Relaxed crystal structures

La2ThO4Se (P4/mmm), relaxed in r2SCAN:
{"group": "P4/mmm", "cell": {"a": 3.99, "c": 9.217}, "sites": [["Th", "1a", 0, 0, 0], ["O", "4i", 0, 0.5, 0.1504], ["La", "2h", 0.5, 0.5, 0.2882], ["Se", "1b", 0, 0, 0.5]]}

La4PoO4Se (P4/mmm), relaxed in r2SCAN:
{"group": "P4/mmm", "cell": {"a": 4.097, "c": 13.073}, "sites": [["Se", "1a", 0, 0, 0], ["Po", "1d", 0.5, 0.5, 0.5], ["La", "2h", 0.5, 0.5, 0.1491], ["La", "2g", 0, 0, 0.3343], ["O", "4i", 0, 0.5, 0.2417]]}

La2CeO4Se (P4/mmm), relaxed in r2SCAN:
{"group": "P4/mmm", "cell": {"a": 3.942, "c": 9.149}, "sites": [["Ce", "1a", 0, 0, 0], ["O", "4i", 0, 0.5, 0.1468], ["La", "2h", 0.5, 0.5, 0.2862], ["Se", "1b", 0, 0, 0.5]]}
